Relaxed point defects in HoNi2Al5 (Immm)

Each is one defect in a periodic cell, named by the atoms that it adds and removes. Nearby atoms may have rearranged, and its site needn't be the most stable one. Unless it was free, the lattice is the bulk crystal's, which may come from another functional.

One interstitial Ni atom (Al40Ho8Ni17), relaxed in r2SCAN with the lattice free:
65
Lattice="-7.8683 7.0185 0 0 -7.0185 9.3733 15.7367 -14.037 18.7467" pbc="T T T"
Al -5.865 4.824 1.508
Ni -3.919 3.495 2.284
Ni -1.964 0.006 2.441
Al 0.015 -1.317 3.211
Al -3.944 1.328 3.211
Ho 1.97 -3.504 4.682
Al -1.964 0.006 4.699
Al -0.008 -1.33 6.159
Al -3.921 1.341 6.159
Ni -1.964 0.006 6.983
Ni -0.009 -3.524 7.08
Al 2.003 -4.813 7.855
Al -1.964 -2.207 7.892
Al 1.937 -2.194 7.855
Ho 0.405 -7.013 9.368
Ho 3.989 -7.013 9.368
Ho 7.82 -7.013 9.368
Al 0.026 -3.514 9.368
Al 3.914 -3.493 9.368
Al -1.964 -4.885 10.821
Al -1.964 -2.207 10.844
Al 2.003 -4.813 10.881
Al 1.937 -2.194 10.881
Ni -0.009 -3.524 11.657
Ni 1.993 -7.013 11.767
Ni 5.904 -7.013 11.754
Al 3.948 -8.348 12.577
Al 7.861 -8.348 12.577
Al 0.015 -5.69 12.584
Al 3.948 -5.677 12.577
Al 5.904 -7.013 14.037
Ho 5.904 -10.522 14.055
Ho 9.838 -10.522 14.055
Al 1.97 -7.013 14.055
Al 3.925 -8.335 15.526
Al 7.884 -8.335 15.526
Al -0.008 -5.677 15.533
Al 3.925 -5.69 15.526
Ni 1.947 -7.013 16.343
Ni 5.904 -7.013 16.296
Ni 3.949 -10.502 16.453
Ni 7.859 -10.502 16.453
Ni 11.817 -10.542 16.453
Al 9.805 -11.831 17.229
Al 9.871 -9.213 17.229
Al 5.904 -11.819 17.266
Al 5.904 -9.141 17.289
Ho 11.403 -14.031 18.742
Ni 13.772 -14.031 18.742
Al 7.894 -10.512 18.742
Al 11.782 -10.533 18.742
Al 5.904 -11.819 20.217
Al 5.904 -9.141 20.195
Al 9.805 -11.831 20.255
Ni 3.949 -10.502 21.03
Ni 7.859 -10.502 21.03
Ni 9.815 -14.031 21.14
Al 11.793 -15.354 21.958
Al 7.861 -12.696 21.951
Ho 13.772 -17.541 23.428
Al 9.838 -14.031 23.428
Al 11.816 -15.367 24.906
Al 7.884 -12.709 24.899
Ni 9.861 -14.031 25.717
Al 13.772 -18.922 26.662
